Relaxed structures: Pm-3m TaIr3(100) on Fm-3m Co2MnGa(100)

1 cell of TaIr3(100) on 1 of Co2MnGa(100), with [001] along [011]; the film is strained by +3.0% and +3.0% in the plane and −1.9% along its normal. The learned potential PET-MAD placed the film on the substrate, for up to three pairs of terminations. DFT then relaxed up to 6 Å on each side of the interface, with the rest of the substrate held and the rest of the film rigid, and the same atoms of each slab alone.

The interface (10 Co, 5 Ga, 9 Ir, 5 Mn and 3 Ta atoms), relaxed in r2SCAN+rVV10:
32
Lattice="4.0022 0 0 0 4.0022 0 0 0 38.4" pbc="T T F"
Ga 0 0 7.282
Mn 2.001 2.001 7.282
Co 2.001 0 8.697
Co 0 2.001 8.697
Mn 0 0 10.112
Ga 2.001 2.001 10.112
Co 2.001 0 11.527
Co 0 2.001 11.527
Ga 0 0 12.942
Mn 2.001 2.001 12.942
Co 2.001 0 14.357
Co 0 2.001 14.357
Mn 0 0 15.772
Ga 2.001 2.001 15.77
Co 0 2.001 17.191
Co 2.001 4.001 17.191
Mn 2.001 2 18.604
Ga 0 4.001 18.59
Co 0 2 20.052
Co 2.001 4.001 20.052
Ir 2.001 1.999 21.678
Ta 0 4.001 21.729
Ir 0 1.999 23.608
Ir 2.001 4 23.607
Ir 2.002 1.999 25.499
Ta 0 4 25.524
Ir 0 1.998 27.374
Ir 2 4.001 27.373
Ir 2 1.997 29.317
Ta 0.003 0 29.372
Ir 0.002 2.001 31.084
Ir 2.006 3.996 31.083

The strained slab of Pm-3m TaIr3(100) alone (9 Ir and 3 Ta atoms), relaxed in r2SCAN+rVV10:
12
Lattice="4.0022 0 0 0 4.0022 0 0 0 22.4" pbc="T T F"
Ta 4.001 0.004 6.623
Ir 2.001 2.003 6.569
Ir 2.001 0.003 8.374
Ir 0 2.004 8.374
Ir 2.001 2.005 10.316
Ta 0 0.003 10.357
Ir 2 0.004 12.174
Ir 0 2.003 12.175
Ir 2 2.002 14.119
Ta 0.003 0.005 14.173
Ir 0.001 2.006 15.885
Ir 2.005 4.002 15.884

The interface (10 Co, 5 Ga, 9 Ir, 5 Mn and 3 Ta atoms), relaxed in r2SCAN+rVV10:
32
Lattice="4.0022 0 0 0 4.0022 0 0 0 38.4" pbc="T T F"
Co 2.001 0 7.232
Co 0 2.001 7.232
Mn 0 0 8.647
Ga 2.001 2.001 8.647
Co 2.001 0 10.062
Co 0 2.001 10.062
Ga 0 0 11.477
Mn 2.001 2.001 11.477
Co 2.001 0 12.892
Co 0 2.001 12.892
Mn 0 0 14.307
Ga 2.001 2.001 14.307
Co 2.001 0 15.731
Co 0 2.001 15.731
Ga 0 0 17.133
Mn 2.001 2.001 17.137
Co 2.002 0 18.572
Co 0.001 2 18.572
Mn 0 0 19.963
Ga 2.002 2.001 19.958
Ir 0.001 2 21.673
Ir 2.002 4.001 21.673
Ta 2.002 2 23.485
Ir 0.001 4.001 23.546
Ir 0.001 2 25.465
Ir 2.002 4.001 25.465
Ta 2.001 2.001 27.287
Ir 0.001 4.002 27.347
Ir 0.003 2 29.286
Ir 2.006 3.998 29.287
Ta 2.004 2.001 31.068
Ir 0.008 3.996 31.115

The strained slab of Pm-3m TaIr3(100) alone (9 Ir and 3 Ta atoms), relaxed in r2SCAN+rVV10:
12
Lattice="4.0022 0 0 0 4.0022 0 0 0 22.4" pbc="T T F"
Ir 1.997 0.002 6.563
Ir 3.998 2.003 6.563
Ta 1.996 2.004 8.22
Ir 3.998 0.002 8.307
Ir 1.997 0.002 10.258
Ir 3.998 2.003 10.258
Ir 3.998 0.002 12.116
Ta 1.995 2.004 12.056
Ir 4 2.003 14.055
Ir 2.001 4 14.056
Ta 1.998 2.004 15.837
Ir 0.003 3.999 15.884

The interface (10 Co, 5 Ga, 9 Ir, 5 Mn and 3 Ta atoms), relaxed in r2SCAN+rVV10:
32
Lattice="4.0022 0 0 0 4.0022 0 0 0 38.4" pbc="T T F"
Co 2.001 0 7.217
Co 0 2.001 7.217
Mn 0 0 8.632
Ga 2.001 2.001 8.632
Co 2.001 0 10.047
Co 0 2.001 10.047
Ga 0 0 11.462
Mn 2.001 2.001 11.462
Co 2.001 0 12.877
Co 0 2.001 12.877
Mn 0 0 14.292
Ga 2.001 2.001 14.292
Co 2.001 0 15.708
Co 0 2.002 15.708
Ga 0 0.001 17.115
Mn 2.001 2.002 17.127
Co 2.001 0.002 18.546
Co 4.002 2.002 18.569
Mn 4.001 0.002 19.941
Ga 2.001 2.003 19.946
Ir 2 0.003 21.723
Ta 4.002 2.004 21.908
Ir 4.001 0.003 23.654
Ir 2 2.004 23.65
Ir 2.001 0.004 25.573
Ta 4.001 2.004 25.645
Ir 4.002 0.003 27.456
Ir 2 2.005 27.455
Ir 2 0.001 29.4
Ta 0.003 2.006 29.455
Ir 0.001 0.005 31.167
Ir 2.005 2.001 31.165
